Relaxed structures from a DFT study of an ordered monolayer of the alkyne C10H18 (Si-H* + R-C≡CH → Si-CH=CHR*, R = octyl) on Si(111), with one H on each top Si atom

They can include metastable forms, forms that only their symmetry keeps from distorting, and reference structures, such as a clean host or a free molecule. Many lattices were held, and may come from another functional. Learned potentials proposed many of the starting structures, and made any amorphous part.

A slab (20 C, 42 H and 18 Si atoms), relaxed in rev-vdW-DF2 with the first 9 atoms held:
80
Lattice="-5.7655 3.3287 0 -5.7655 -3.3287 0 0 0 42" pbc="T T F"
H -3.844 -2.219 1
H -5.766 1.11 1
H -1.922 1.11 1
Si -3.844 -2.219 2.496
Si -5.766 1.11 2.496
Si -1.922 1.11 2.496
Si -7.687 0 3.28
Si -3.844 0 3.28
Si 0 0 3.28
Si -5.776 -3.317 5.634
Si -7.683 -0.001 5.634
Si -3.839 -0.012 5.638
Si -7.677 2.209 6.447
Si -3.856 2.218 6.383
Si -5.765 -1.1 6.453
Si -3.857 2.207 8.717
Si -5.763 -1.108 8.823
Si -7.65 2.196 8.814
Si -9.602 1.075 9.531
Si -1.953 1.113 9.523
Si -5.711 1.094 9.652
H -9.63 0.98 11.036
C -2.197 1.091 11.374
H -1.902 -0.984 11.489
C -5.598 1.197 11.542
H -8.239 -1.315 11.907
H -5.404 2.21 11.936
H -5.952 -0.817 12.049
C -2.144 -0.07 12.042
C -5.777 0.2 12.429
H -4.104 -1.592 13.309
H -8.334 0.89 13.296
C -2.37 -0.3 13.494
C -3.109 -1.607 13.783
C -5.78 0.321 13.943
H -2.89 0.561 13.946
H -1.386 -0.347 14.004
H -6.084 -1.785 14.218
H -7.562 -0.855 14.24
H -6.218 1.287 14.244
H -4.745 0.351 14.324
C -6.522 -0.849 14.605
H -9.263 -0.665 15.221
H -10.762 0.241 15.244
C -3.225 -1.846 15.28
H -3.709 -0.969 15.749
C -9.746 0.219 15.674
H -7.976 1.461 15.717
C -6.524 -0.892 16.14
H -1.026 0.296 16.292
H -2.523 1.197 16.311
H -5.487 -0.88 16.516
H -6.983 0.026 16.544
C -7.257 -2.12 16.7
C -9.83 0.043 17.187
H -4.33 1.225 17.187
H -5.832 2.125 17.205
H -4.545 -2.396 17.63
H -8.81 0.032 17.609
C -4.811 2.117 17.626
C -7.298 -2.222 18.231
H -3.296 -0.145 18.344
H -7.561 2.288 18.327
H -6.271 -2.217 18.631
H -7.772 -1.319 18.652
C -2.269 -0.137 18.746
C -4.884 1.964 19.144
H -5.143 -0.197 19.183
H -6.657 0.703 19.201
C -5.626 0.706 19.581
H -3.863 1.962 19.558
H -5.366 2.855 19.576
C -2.321 -0.253 20.275
H -4.103 -1.518 20.445
H -8.345 0.905 20.423
H -1.294 -0.248 20.68
H -5.671 0.609 20.678
H -2.804 0.648 20.695
C -3.055 -1.499 20.781
H -3.061 -1.535 21.882

A slab (20 C, 42 H and 18 Si atoms), relaxed in rev-vdW-DF2 with the first 9 atoms held:
80
Lattice="-5.7655 3.3287 0 -5.7655 -3.3287 0 0 0 42" pbc="T T F"
H -3.844 -2.219 1
H -5.766 1.11 1
H -1.922 1.11 1
Si -3.844 -2.219 2.496
Si -5.766 1.11 2.496
Si -1.922 1.11 2.496
Si -7.687 0 3.28
Si -3.844 0 3.28
Si 0 0 3.28
Si -7.703 0.003 5.634
Si -3.833 -0.001 5.643
Si -5.766 3.327 5.632
Si -5.775 -1.101 6.393
Si -3.855 2.217 6.445
Si -7.671 2.214 6.452
Si -5.751 -1.109 8.733
Si -7.637 2.202 8.822
Si -3.853 2.214 8.81
Si -7.671 -2.211 9.536
Si -3.83 -2.193 9.527
Si -5.734 1.051 9.657
H -7.698 -2.172 11.043
C -4.029 -2.016 11.38
H -11.362 -0.085 11.431
C -5.606 0.923 11.55
H -3.435 -1.278 11.94
C -4.987 -2.711 12.01
H -7.587 0.382 12.026
H -4.608 1.155 11.963
C -6.59 0.627 12.42
H -1.522 -0.22 13.244
H -7.309 -1.792 13.272
C -5.33 -2.662 13.458
C -6.833 -2.671 13.739
H -4.845 -1.793 13.933
C -6.488 0.618 13.935
H -10.652 -0.221 13.955
H -8.461 -0.184 14.198
H -8.399 1.561 14.236
H -5.949 -0.282 14.276
H -5.866 1.462 14.276
C -7.872 0.662 14.594
H -3.336 -0.2 15.181
C -1.334 0.63 15.238
H -3.293 1.551 15.208
C -2.807 0.656 15.635
H -6.579 -1.845 15.71
H -0.85 -0.263 15.67
C -7.912 0.633 16.128
H -4.101 -1.784 16.294
H -9.902 -0.203 16.272
H -7.386 -0.261 16.501
H -7.347 1.488 16.536
C -9.344 0.655 16.683
C -2.999 0.638 17.148
H -4.991 -0.208 17.155
H -4.964 1.543 17.169
H -8.234 -1.831 17.592
H -2.499 -0.252 17.568
C -4.459 0.656 17.591
C -9.455 0.639 18.213
H -5.656 -1.791 18.32
H -5.679 3.118 18.31
H -8.936 -0.248 18.614
H -8.911 1.501 18.634
C -5.135 -2.674 18.726
C -4.625 0.646 19.109
H -6.622 -0.218 19.155
H -6.607 1.542 19.171
H -4.111 -0.236 19.524
H -4.097 1.512 19.539
C -6.084 0.654 19.551
C -5.261 -2.68 20.255
H -7.253 -1.78 20.418
H -1.5 -0.224 20.414
H -6.187 0.646 20.648
H -4.726 -1.807 20.671
H -10.505 -0.235 20.664
C -6.707 -2.671 20.763
H -6.74 -2.673 21.864

A slab (20 C, 42 H and 18 Si atoms), relaxed in rev-vdW-DF2 with the first 9 atoms held:
80
Lattice="-5.7655 3.3287 0 -5.7655 -3.3287 0 0 0 42" pbc="T T F"
H -3.844 -2.219 1
H -5.766 1.11 1
H -1.922 1.11 1
Si -3.844 -2.219 2.496
Si -5.766 1.11 2.496
Si -1.922 1.11 2.496
Si -7.687 0 3.28
Si -3.844 0 3.28
Si 0 0 3.28
Si -7.693 0.011 5.643
Si -3.849 0.016 5.63
Si -5.75 3.315 5.64
Si -5.767 -1.119 6.393
Si -1.935 -1.083 6.421
Si -9.588 -1.114 6.483
Si -5.778 -1.14 8.732
Si -1.946 -1.083 8.775
Si -3.809 2.187 8.87
Si -5.813 1.084 9.472
Si -3.855 -2.214 9.558
Si -7.613 -2.235 9.709
H -3.862 -2.14 11.07
C -6.004 1.14 11.321
C -7.246 -2.014 11.575
H -3.959 1.497 11.616
H -6.648 -1.11 11.764
H -7.001 1.06 11.782
C -4.94 1.388 12.091
H -2.426 -0.332 12.498
C -1.832 0.584 12.651
H -9.004 -0.387 13.377
H -10.55 0.443 13.374
C -4.934 1.628 13.553
C -9.998 -0.379 13.859
H -5.964 1.621 13.948
H -5.596 -1.152 14.109
H -7.128 -0.304 14.126
H -4.401 0.809 14.071
C -1.565 0.865 14.116
C -6.608 -1.18 14.547
H -1.03 -0.007 14.535
H -2.542 0.825 14.634
H -3.876 -1.324 15.263
H -8.119 1.132 15.257
C -9.859 -0.143 15.352
C -9.124 1.14 15.713
H -9.341 -1.005 15.808
H -10.859 -0.143 15.821
C -6.529 -1.052 16.086
H -4.787 0.234 16.231
H -6.306 1.102 16.227
H -6.036 -1.947 16.499
H -7.551 -1.082 16.499
C -5.816 0.198 16.625
H -1.498 -0.73 17.207
H -3.014 0.146 17.208
C -9.011 1.325 17.221
C -2.512 -0.736 17.643
H -4.257 -2.011 17.663
H -8.508 0.444 17.656
C -5.765 0.29 18.16
H -4.018 1.567 18.291
H -5.531 2.441 18.292
H -5.276 -0.61 18.568
H -6.79 0.264 18.567
C -5.045 1.536 18.693
H -6.429 -2.628 19.189
H -7.953 -1.746 19.186
C -2.422 -0.58 19.158
H -3.439 -0.59 19.583
C -1.69 0.687 19.583
H -7.691 1.862 19.584
C -4.991 1.626 20.225
H -8.992 -0.416 20.416
H -10.526 0.469 20.419
H -4.498 0.725 20.63
H -6.017 1.602 20.632
H -1.632 0.79 20.679
C -10.038 -0.457 20.755
H -10.029 -0.445 21.856

A slab (20 C, 44 H and 24 Si atoms), relaxed in rev-vdW-DF2 with the first 12 atoms held:
88
Lattice="-3.8437 6.6574 0 -5.7655 -3.3287 0 0 0 42" pbc="T T F"
H -3.844 -2.219 1
H -5.766 1.11 1
H -1.922 1.11 1
H -3.844 4.438 1
Si -3.844 -2.219 2.496
Si -5.766 1.11 2.496
Si -1.922 1.11 2.496
Si -3.844 4.438 2.496
Si -3.844 0 3.28
Si 0 0 3.28
Si -5.766 3.329 3.28
Si -1.922 3.329 3.28
Si -5.767 -3.325 5.642
Si -7.679 -0.003 5.634
Si -3.84 -0.004 5.642
Si -5.763 3.337 5.634
Si -7.682 2.219 6.412
Si -3.841 2.222 6.413
Si -5.759 -1.107 6.455
Si -5.759 5.551 6.456
Si -5.77 -1.118 8.825
Si -1.93 -1.112 8.826
Si -7.696 2.187 8.759
Si -3.875 2.226 8.76
Si -5.777 1.109 9.585
Si -1.959 1.127 9.562
Si -7.689 4.395 9.562
Si -3.846 4.427 9.586
H -1.986 1.174 11.071
H -7.666 4.349 11.072
C -5.719 1.29 11.45
C -3.659 4.397 11.451
H -6.025 2.275 11.84
H -2.941 3.659 11.847
H -4.897 -0.588 11.99
H -4.912 6.025 11.968
C -5.24 0.398 12.335
C -4.215 5.254 12.326
H -3.334 1.978 13.426
H -7.68 2.838 13.437
H -5.088 -2.618 13.773
H -2.892 0.308 13.799
C -5.036 0.697 13.791
C -3.866 5.305 13.785
C -3.585 1.124 14.083
H -5.715 1.513 14.102
C -8.559 3.042 14.077
H -3.484 4.32 14.111
H -5.282 -0.187 14.409
H -4.765 5.524 14.391
H -1.815 2.971 15.171
H -6.096 3.686 15.192
H -3.367 -1.634 15.498
H -1.208 1.347 15.512
C -3.367 1.513 15.544
C -8.135 3.064 15.545
C -1.976 2.085 15.816
H -4.13 2.261 15.838
C -6.955 3.995 15.821
H -7.864 2.036 15.858
H -3.54 0.634 16.195
H -8.993 3.355 16.179
H -6.022 0.665 16.951
H -4.459 4.541 16.972
H -5.365 -0.952 17.219
H -1.683 -0.732 17.228
C -1.761 2.473 17.28
C -6.532 4.009 17.29
C -6.153 -0.25 17.56
H -6.311 2.973 17.615
H -2.546 3.193 17.586
C -5.319 4.893 17.574
H -1.906 1.582 17.92
H -7.384 4.343 17.914
H -4.407 1.622 18.735
H -8.598 2.142 18.758
H -5.833 -3.129 19.014
H -3.747 -0.006 18.992
C -5.926 0.085 19.035
C -4.924 4.925 19.051
C -4.548 0.687 19.301
C -3.713 5.817 19.322
H -6.711 0.787 19.373
H -4.711 3.895 19.393
H -6.058 -0.83 19.641
H -5.786 5.271 19.652
H -4.4 0.915 20.369
H -3.445 5.83 20.39

A slab (20 C, 44 H and 24 Si atoms), relaxed in rev-vdW-DF2 with the first 12 atoms held:
88
Lattice="7.6873 0 0 3.8437 6.6574 0 0 0 42" pbc="T T F"
H 1.922 1.11 1
H 5.766 1.11 1
H 3.844 4.438 1
H 7.687 4.438 1
Si 1.922 1.11 2.496
Si 5.766 1.11 2.496
Si 3.844 4.438 2.496
Si 7.687 4.438 2.496
Si 0 0 3.28
Si 3.844 0 3.28
Si 1.922 3.329 3.28
Si 5.766 3.329 3.28
Si 3.845 0.01 5.638
Si 1.923 3.323 5.634
Si 5.767 3.339 5.638
Si 3.844 6.651 5.634
Si 3.849 2.229 6.442
Si 7.684 2.213 6.415
Si 9.605 5.542 6.415
Si 5.771 5.557 6.442
Si 3.821 2.214 8.806
Si 7.672 2.193 8.765
Si 5.743 5.542 8.806
Si 9.593 5.522 8.766
Si 5.752 1.079 9.536
Si 7.674 4.407 9.537
Si 1.894 1.105 9.591
Si 3.815 4.434 9.593
H 5.817 1.029 11.044
H 7.737 4.357 11.045
C 1.993 1.248 11.459
C 3.912 4.579 11.461
H 1.843 2.253 11.887
H 4.507 2.595 11.859
H 3.756 5.582 11.89
H 6.423 5.919 11.859
C 2.411 0.264 12.274
C 4.334 3.596 12.275
H 4.886 0.681 13.299
H 6.809 4.008 13.302
H 6.346 2.336 13.598
H 8.271 5.665 13.595
C 2.776 0.412 13.719
C 4.698 3.744 13.721
C 4.254 0.044 13.944
C 6.175 3.372 13.947
H 2.581 1.446 14.057
H 4.504 4.778 14.059
H 4.069 3.079 14.347
H 5.993 6.404 14.346
H 6.811 0.359 14.942
H 8.732 3.685 14.944
H 8.212 2.039 15.308
H 10.136 5.37 15.306
C 4.703 0.177 15.398
C 6.624 3.504 15.401
C 8.081 3.093 15.617
C 10.004 6.424 15.615
H 4.559 1.221 15.734
H 6.482 4.549 15.738
H 5.971 2.888 16.048
H 7.893 6.218 16.044
H 1.054 0.085 16.623
H 2.976 3.412 16.62
H 2.435 1.776 16.998
H 4.355 5.106 16.997
C 8.551 3.265 17.062
C 10.472 6.595 17.06
C 2.312 2.835 17.293
C 4.232 6.165 17.294
H 6.508 0.996 17.36
H 8.431 4.322 17.362
H 7.888 2.687 17.734
H 9.807 6.018 17.731
H 4.905 3.179 18.284
H 6.823 6.507 18.293
H 4.39 1.543 18.742
C 2.779 3.018 18.738
H 6.305 4.871 18.746
C 4.695 6.347 18.74
H 0.709 0.745 19.032
C 4.237 2.613 18.953
H 2.637 4.075 19.029
C 6.152 5.941 18.959
H 2.127 2.432 19.411
H 4.041 5.759 19.41
H 4.565 2.799 19.988
H 6.476 6.124 19.995

A slab (20 C, 44 H and 24 Si atoms), relaxed in rev-vdW-DF2 with the first 12 atoms held:
88
Lattice="-3.8437 6.6574 0 -5.7655 -3.3287 0 0 0 42" pbc="T T F"
H -3.844 -2.219 1
H -5.766 1.11 1
H -1.922 1.11 1
H -3.844 4.438 1
Si -3.844 -2.219 2.496
Si -5.766 1.11 2.496
Si -1.922 1.11 2.496
Si -3.844 4.438 2.496
Si -3.844 0 3.28
Si 0 0 3.28
Si -5.766 3.329 3.28
Si -1.922 3.329 3.28
Si -7.685 0 5.636
Si -3.845 -0.005 5.634
Si -5.771 3.335 5.64
Si -3.844 6.655 5.644
Si -5.764 -1.11 6.44
Si -1.923 -1.101 6.447
Si -7.684 2.217 6.443
Si -3.844 2.216 6.408
Si -5.759 -1.108 8.803
Si -1.905 -1.099 8.814
Si -7.664 2.212 8.808
Si -3.811 2.222 8.752
Si -5.723 1.117 9.564
Si -1.908 1.123 9.609
Si -7.678 4.433 9.564
Si -3.821 4.43 9.564
H -5.714 1.123 11.077
H -7.719 4.39 11.074
C -3.989 4.229 11.412
C -2.054 1.244 11.476
H -4.86 3.613 11.687
H -2.333 -0.811 11.848
H -2.044 2.254 11.913
H -8.105 1.979 12.19
C -2.31 0.198 12.28
C -3.222 4.689 12.413
H -4.796 0.108 13.525
H -3.971 -1.453 13.563
C -2.639 0.249 13.742
H -4.645 2.606 13.668
H -5.607 4.086 13.693
C -3.478 4.415 13.871
C -3.981 -0.447 14.03
H -2.658 1.294 14.101
C -4.732 3.594 14.159
H -1.849 -0.272 14.321
H -2.586 3.909 14.3
H -3.527 5.384 14.41
H -5.557 -2.326 15.281
H -6.434 -0.794 15.313
H -6.274 1.655 15.38
H -7.155 3.184 15.417
C -4.288 -0.592 15.52
C -5.016 3.395 15.645
C -5.594 -1.34 15.788
C -6.318 2.636 15.893
H -3.453 -1.126 16.015
H -4.328 0.408 15.994
H -4.172 2.858 16.122
H -5.065 4.381 16.15
H -1.373 0.034 17.041
H -7.9 0.693 17.117
H -2.266 1.555 17.067
H -8.771 2.23 17.143
C -5.888 -1.544 17.275
C -6.629 2.426 17.373
C -1.418 1.022 17.543
C -7.937 1.679 17.62
H -5.042 -2.084 17.742
H -5.931 -0.559 17.779
H -5.797 1.872 17.85
H -6.67 3.408 17.883
H -2.982 -0.941 18.807
H -3.877 0.589 18.839
H -3.754 3.052 18.872
H -4.639 4.587 18.891
C -1.715 0.823 19.029
C -8.246 1.478 19.104
C -3.015 0.057 19.276
C -3.787 4.05 19.338
H -0.87 0.286 19.5
H -1.763 1.81 19.525
H -7.405 0.938 19.58
H -8.289 2.467 19.601
H -3.214 -0.081 20.35
H -4.002 3.914 20.41

A slab (20 C, 46 H and 30 Si atoms), relaxed in rev-vdW-DF2 with the first 15 atoms held:
96
Lattice="-7.6874 6.6574 0 -5.7655 -3.3287 0 0 0 42" pbc="T T F"
H -3.844 -2.219 1
H -9.609 1.11 1
H -5.766 1.11 1
H -1.922 1.11 1
H -7.687 4.438 1
Si -3.844 -2.219 2.496
Si -9.609 1.11 2.496
Si -5.766 1.11 2.496
Si -1.922 1.11 2.496
Si -7.687 4.438 2.496
Si -7.687 0 3.28
Si -3.844 0 3.28
Si 0 0 3.28
Si -9.609 3.329 3.28
Si -5.766 3.329 3.28
Si -7.691 -0.004 5.636
Si -3.841 -0.002 5.638
Si -0.004 0.001 5.641
Si -9.613 3.332 5.634
Si -5.762 3.328 5.637
Si -5.765 -1.104 6.431
Si -11.532 2.221 6.429
Si -7.69 2.22 6.411
Si -3.843 2.214 6.442
Si -9.61 5.545 6.444
Si -5.768 -1.11 8.788
Si -11.537 2.216 8.787
Si -7.691 2.207 8.758
Si -3.86 2.197 8.806
Si -9.627 5.525 8.808
Si -9.61 1.102 9.543
Si -3.87 -2.235 9.6
Si -5.795 1.106 9.598
Si -1.915 1.098 9.554
Si -7.684 4.422 9.55
H -9.592 1.138 11.051
H -1.86 1.113 11.064
H -7.645 4.414 11.061
C -3.925 -2.139 11.477
C -5.885 1.344 11.464
H -4.79 -1.624 11.923
H -3.878 0.858 11.923
H -6.828 1.742 11.872
H -9.733 3.633 11.9
C -4.836 1.246 12.3
C -10.621 4.142 12.305
H -9.601 0.233 13.056
H -1.839 -0.322 13.247
H -8.484 -0.962 13.722
C -4.8 1.739 13.714
C -10.552 4.498 13.759
H -8.447 5.054 13.801
C -3.717 2.823 13.87
H -5.788 2.148 13.993
C -9.429 5.527 13.997
H -3.833 -1.735 14.081
H -4.579 0.908 14.414
H -10.363 3.602 14.383
H -8.434 1.942 14.487
H -6.448 -2.075 14.779
C -9.53 0.223 15.21
H -7.433 0.74 15.313
H -4.746 4.052 15.317
C -1.759 -0.517 15.396
C -8.413 1.255 15.358
H -13.115 3.342 15.518
H -2.74 -0.032 15.565
C -0.648 0.513 15.603
H -3.701 2.821 16.04
H -7.357 3.774 15.957
H -9.366 5.344 16.16
H -5.385 -0.346 16.3
C -8.501 2.071 16.648
H -9.469 2.608 16.677
H -6.393 2.536 16.772
C -7.36 3.072 16.816
C -6.506 -2.08 16.94
H -7.487 -1.57 17.004
H -4.41 -1.567 17.13
C -5.393 -1.056 17.152
H -12.032 2.255 17.442
H -8.512 1.382 17.515
H -0.726 0.514 17.769
H -4.406 1.491 17.824
C -7.435 3.869 18.119
H -8.402 4.404 18.164
H -5.313 4.345 18.287
C -6.285 4.864 18.277
C -5.529 -0.269 18.456
H -6.512 0.238 18.471
H -3.426 0.276 18.673
C -4.416 0.761 18.651
H -7.437 3.165 18.972
H -6.368 5.439 19.213
H -5.536 -0.975 19.307
H -4.538 1.323 19.59

A slab (20 C, 46 H and 30 Si atoms), relaxed in rev-vdW-DF2 with the first 15 atoms held:
96
Lattice="-7.6874 6.6574 0 -5.7655 -3.3287 0 0 0 42" pbc="T T F"
H -3.844 -2.219 1
H -9.609 1.11 1
H -5.766 1.11 1
H -1.922 1.11 1
H -7.687 4.438 1
Si -3.844 -2.219 2.496
Si -9.609 1.11 2.496
Si -5.766 1.11 2.496
Si -1.922 1.11 2.496
Si -7.687 4.438 2.496
Si -7.687 0 3.28
Si -3.844 0 3.28
Si 0 0 3.28
Si -9.609 3.329 3.28
Si -5.766 3.329 3.28
Si -7.69 0.002 5.639
Si -3.846 -0.004 5.638
Si -0.013 0.003 5.634
Si -9.607 3.334 5.639
Si -5.774 3.32 5.634
Si -5.767 -1.109 6.436
Si -11.537 2.219 6.391
Si -3.845 2.217 6.422
Si -1.926 -1.107 6.453
Si -7.694 2.216 6.452
Si -11.502 2.199 8.729
Si -5.754 -1.121 8.796
Si -7.675 2.211 8.822
Si -3.816 2.207 8.775
Si -9.603 5.549 8.825
Si -7.654 4.448 9.545
Si -9.6 1.088 9.568
Si -5.736 1.103 9.565
Si -1.901 1.113 9.609
Si -11.525 4.398 9.55
H -5.744 1.109 11.075
H -11.574 4.329 11.058
H -7.604 4.494 11.054
C -9.955 1.145 11.403
C -2.036 1.217 11.477
H -5.022 3.824 11.715
H -2.303 -0.847 11.837
H -7.819 -1.103 11.924
H -8.667 2.713 11.999
C -2.29 0.163 12.272
C -9.497 2.051 12.286
H -4.682 -0.5 13.074
H -6.293 4.94 13.116
H -4.615 1.24 13.354
C -10.087 2.324 13.64
C -2.734 0.237 13.705
H -10.301 3.414 13.684
C -4.276 0.268 13.761
C -11.365 1.558 13.977
H -5.369 3.812 14.122
H -2.328 1.137 14.2
H -2.368 -0.643 14.267
H -6.845 -0.257 14.343
H -9.322 2.162 14.425
H -8.244 4.636 14.663
H -6.587 1.349 15.029
H -12.341 3.167 15.031
C -4.861 0.046 15.154
C -6.375 0.274 15.195
C -6.315 5.433 15.211
H -4.637 -0.988 15.48
C -7.588 4.662 15.554
H -9.033 -0.303 15.692
H -7.333 3.607 15.775
H -4.366 0.712 15.887
H -11.396 2.099 16.079
H -10.285 4.444 16.201
H -0.918 -0.345 16.503
C -7.023 -0.19 16.499
H -6.86 -1.28 16.612
C -8.522 0.103 16.589
H -8.686 1.198 16.563
C -8.352 5.259 16.735
H -5.436 2.763 17.058
C -9.634 4.508 17.093
H -6.507 0.282 17.358
H -9.388 3.462 17.363
H -7.69 5.295 17.621
H -4.686 -2.292 17.724
C -3.403 2.849 17.846
H -3.232 1.757 17.862
C -4.901 3.135 17.948
H -2.961 -0.454 17.954
H -5.095 4.218 18.022
C -2.722 -1.496 18.237
C -4.01 -2.235 18.593
H -8.652 -0.08 18.738
H -5.346 2.654 18.833
H -11.486 3.389 18.916
H -9.757 5.229 19.127
H -4.555 -1.734 19.408

A slab (20 C, 46 H and 30 Si atoms), relaxed in rev-vdW-DF2 with the first 15 atoms held:
96
Lattice="-7.6874 6.6574 0 -5.7655 -3.3287 0 0 0 42" pbc="T T F"
H -3.844 -2.219 1
H -9.609 1.11 1
H -5.766 1.11 1
H -1.922 1.11 1
H -7.687 4.438 1
Si -3.844 -2.219 2.496
Si -9.609 1.11 2.496
Si -5.766 1.11 2.496
Si -1.922 1.11 2.496
Si -7.687 4.438 2.496
Si -7.687 0 3.28
Si -3.844 0 3.28
Si 0 0 3.28
Si -9.609 3.329 3.28
Si -5.766 3.329 3.28
Si -7.683 -0.001 5.632
Si -3.838 -0.003 5.633
Si -0.003 0.001 5.638
Si -9.609 3.332 5.643
Si -5.769 3.328 5.636
Si -5.759 -1.107 6.426
Si -11.534 2.22 6.43
Si -7.688 2.213 6.433
Si -3.84 2.218 6.41
Si -1.919 -1.105 6.451
Si -5.779 -1.108 8.781
Si -1.932 -1.105 8.821
Si -11.549 2.216 8.789
Si -7.695 2.192 8.793
Si -3.857 2.199 8.757
Si -9.634 1.087 9.538
Si -3.861 -2.223 9.568
Si -5.766 1.105 9.585
Si -1.936 1.125 9.587
Si -7.695 4.413 9.555
H -9.661 1.077 11.049
H -11.543 4.423 11.078
H -7.671 4.384 11.065
C -5.618 1.234 11.45
C -1.855 1.32 11.453
H -8.111 -1.117 11.877
H -0.592 -0.32 11.898
H -4.605 1.099 11.857
H -7.63 1.69 11.892
C -1.119 0.564 12.286
C -6.614 1.564 12.291
H -4.982 -1.109 13.401
H -12.185 3.866 13.649
C -6.646 -2.459 13.733
H -4.706 3.015 13.682
C -6.483 1.803 13.771
C -5.198 -2.011 14.003
H -4.383 1.313 14.027
H -7.342 -1.665 14.062
H -7.172 2.625 14.05
H -1.09 -0.027 14.348
H -6.868 0.915 14.317
C -5.075 2.143 14.256
H -3.322 -0.329 15.218
H -10.489 4.654 15.446
C -4.949 -1.728 15.484
H -9.148 0.541 15.61
C -3.533 -1.248 15.796
H -5.674 -0.966 15.835
C -5.006 2.453 15.752
H -2.865 2.203 15.893
H -5.767 3.218 16.007
H -5.163 -2.642 16.072
C -3.627 2.952 16.181
H -5.273 1.55 16.333
H -1.737 0.49 17.071
C -3.314 -0.976 17.285
H -8.845 5.489 17.27
H -7.668 1.361 17.5
C -1.921 -0.449 17.626
H -4.071 -0.246 17.634
H -7.113 -0.301 17.733
C -9.263 -0.088 17.676
H -3.503 -1.904 17.858
H -10.03 0.652 17.978
C -7.878 0.43 18.062
H -3.719 2.319 18.248
H -5.884 -2.057 18.939
C -1.721 -0.199 19.122
H -7.236 6.26 19.151
H -6.102 2.16 19.383
C -6.09 -3.006 19.46
H -2.482 0.523 19.472
H -5.535 0.491 19.617
C -7.707 0.693 19.558
H -9.602 5.521 19.675
C -6.314 1.215 19.909
H -8.472 1.419 19.889
H -7.908 -0.24 20.116
H -5.971 -2.828 20.54
H -6.209 1.401 20.989
